Relaxed structures: Im-3m Ta(110) on I23 Bi12SiO20(110)

9 cells of Ta(110) on 1 of Bi12SiO20(110), with [1-11] along [1-1-1]; the film is strained by +1.9% and +1.9% in the plane and −2.1% along its normal. The learned potential PET-MAD placed the film on the substrate, for up to three pairs of terminations. DFT then relaxed up to 6 Å on each side of the interface, with the rest of the substrate held and the rest of the film rigid, and the same atoms of each slab alone.

The interface (Bi36O60Si3Ta45), relaxed in r2SCAN+rVV10:
144
Lattice="8.7209 0 0 -2.907 8.2222 0 0 0 46.08" pbc="T T F"
Bi 3.47 3.193 6.958
O 1.594 1.888 7.251
O 2.06 4.567 7.557
O 1.916 7.924 7.641
O -1.049 3.575 7.775
Bi 2.667 0.115 8.108
Bi 6.585 5.397 8.153
O 4.858 4.258 8.302
O 3.645 1.928 8.748
Bi 0.708 3.273 8.764
Bi 2.714 6.467 8.879
O 5.262 7.287 9.016
Bi 5.87 1.79 9.242
O 0.634 5.914 9.4
O 1.657 0.064 10.169
O 6.916 5.017 10.238
O 8.099 1.466 10.278
O 2.391 8.221 10.338
Si 5.796 8.161 10.271
O 5.286 2.652 11.111
Bi -0.099 6.056 11.333
Bi 5.056 4.82 11.407
Bi 2.805 1.995 11.64
O 5.399 7.436 11.69
O 0.613 4.079 11.907
O 2.278 6.166 12.155
Bi 2.863 8.155 12.45
Bi -0.752 2.686 12.656
O 3.639 0.459 12.803
O 3.534 3.505 13.043
O 6.441 4.747 12.992
O 1.147 1.623 13.095
Bi -1.986 7.75 13.797
Bi 2.155 4.822 13.894
O 7.941 0.389 14.648
O 4.054 5.734 14.596
O -0.579 3.543 14.699
O 2.127 7.695 14.887
Bi 5.69 4.297 15.035
Bi 3.827 1.306 15.241
O 2.127 0.138 15.561
O 6.546 6.062 15.749
O 2.357 3.333 16.058
Bi 3.828 7.388 16.059
Bi -0.044 2.27 16.265
Bi -0.044 6.019 16.381
O 6.546 1.701 16.544
O 4.054 0.866 17.406
O -0.535 4.111 17.406
Si 2.907 4.111 17.406
O 4.557 4.111 17.406
O 2.357 5.667 17.406
O -0.579 6.739 18.267
Bi 5.69 1.965 18.43
Bi 2.155 0.715 18.546
O 2.357 3.333 18.753
Bi 5.69 6.071 18.752
O 3.534 8.193 19.062
O -0.579 2.051 19.251
Bi -0.044 4.044 19.571
Bi 2.155 6.797 19.777
O 6.546 4.57 19.924
O 3.534 0.635 20.112
O 4.054 5.734 20.216
O -2.28 7.616 20.163
Bi 3.828 3.639 20.917
Bi 7.969 0.711 21.015
O 1.147 1.623 21.716
O 2.127 4.5 21.769
O 2.328 7.654 21.82
O -0.78 3.584 22.008
Bi 2.783 0.186 22.155
Bi 6.734 5.417 22.362
O 5.018 4.271 22.687
O 3.598 2.003 22.81
O 5.513 7.394 23.028
Bi 0.837 3.111 23.258
Bi 2.774 6.211 23.291
Bi 5.655 1.978 23.592
O 0.673 5.732 23.688
O 8.136 1.439 24.33
Si -2.836 8.174 24.421
O 4.8 0.101 24.498
O 1.735 0.097 24.558
O 6.837 5.007 24.589
O 4.981 2.644 25.525
O 3.145 5.011 25.529
Bi -0.248 6.032 25.508
O 5.354 7.234 25.667
Bi 3.619 1.02 26.002
Bi 5.211 5.092 26.077
O 0.255 4.098 26.227
Bi 2.126 3.791 27.025
Bi 7.553 1.46 27.636
Bi 2.75 7.204 27.693
O 4.091 2.009 28.832
O 1.239 2.077 28.902
O 6.022 4.901 28.869
O -0.761 7.448 28.876
Ta 0.918 0.377 29.943
Ta 5.729 2.946 29.924
Ta 3.877 0.193 29.977
Ta 1.823 5.591 29.963
Ta -1.136 5.74 29.968
Ta 4.61 5.669 30.037
Ta 6.791 0.187 30.124
Ta 2.772 2.931 30.065
Ta -0.126 3.089 30.116
Ta 5.862 6.966 32.21
Ta 1.972 1.492 32.325
Ta 4.895 1.494 32.286
Ta 7.809 1.502 32.286
Ta 3.899 4.232 32.305
Ta 6.81 4.205 32.288
Ta 1.009 4.265 32.309
Ta 2.93 6.947 32.273
Ta 0.051 6.998 32.299
Ta 1.07 0.079 34.558
Ta 3.977 0.079 34.558
Ta 6.884 0.079 34.558
Ta 0.101 2.819 34.558
Ta 3.008 2.819 34.558
Ta 5.915 2.819 34.558
Ta -0.868 5.56 34.558
Ta 2.039 5.56 34.558
Ta 4.946 5.56 34.558
Ta 2.04 1.448 36.884
Ta 4.947 1.448 36.884
Ta 7.854 1.448 36.884
Ta 1.071 4.189 36.884
Ta 3.978 4.189 36.884
Ta 6.885 4.189 36.884
Ta 0.102 6.929 36.884
Ta 3.009 6.929 36.884
Ta 5.916 6.929 36.884
Ta 1.071 0.076 39.036
Ta 3.978 0.076 39.036
Ta 6.885 0.076 39.036
Ta 0.102 2.816 39.036
Ta 3.009 2.816 39.036
Ta 5.916 2.816 39.036
Ta -0.867 5.557 39.036
Ta 2.04 5.557 39.036
Ta 4.947 5.557 39.036

The strained slab of Im-3m Ta(110) alone (Ta45), relaxed in r2SCAN+rVV10:
45
Lattice="8.7209 0 0 -2.907 8.2222 0 0 0 22.4" pbc="T T F"
Ta 1.039 0.077 6.758
Ta 3.944 0.078 6.758
Ta 6.852 0.079 6.759
Ta 0.069 2.819 6.758
Ta 2.977 2.819 6.759
Ta 5.884 2.82 6.758
Ta -0.9 5.559 6.758
Ta 2.008 5.559 6.758
Ta 4.914 5.561 6.758
Ta 2.007 1.449 8.913
Ta 4.914 1.449 8.912
Ta 7.821 1.449 8.914
Ta 1.038 4.19 8.913
Ta 3.945 4.19 8.913
Ta 6.852 4.19 8.913
Ta 0.069 6.93 8.913
Ta 2.976 6.93 8.913
Ta 5.883 6.931 8.913
Ta 1.038 0.079 11.201
Ta 3.945 0.079 11.201
Ta 6.852 0.079 11.201
Ta 0.069 2.82 11.201
Ta 2.976 2.82 11.201
Ta 5.883 2.82 11.201
Ta -0.9 5.56 11.201
Ta 2.007 5.56 11.201
Ta 4.914 5.56 11.201
Ta 2.008 1.448 13.526
Ta 4.915 1.448 13.526
Ta 7.822 1.448 13.526
Ta 1.039 4.189 13.526
Ta 3.946 4.189 13.526
Ta 6.853 4.189 13.526
Ta 0.07 6.93 13.526
Ta 2.977 6.93 13.526
Ta 5.884 6.93 13.526
Ta 1.039 0.076 15.678
Ta 3.946 0.076 15.678
Ta 6.853 0.076 15.678
Ta 0.07 2.817 15.678
Ta 2.977 2.817 15.678
Ta 5.884 2.817 15.678
Ta -0.899 5.558 15.678
Ta 2.008 5.558 15.678
Ta 4.915 5.558 15.678
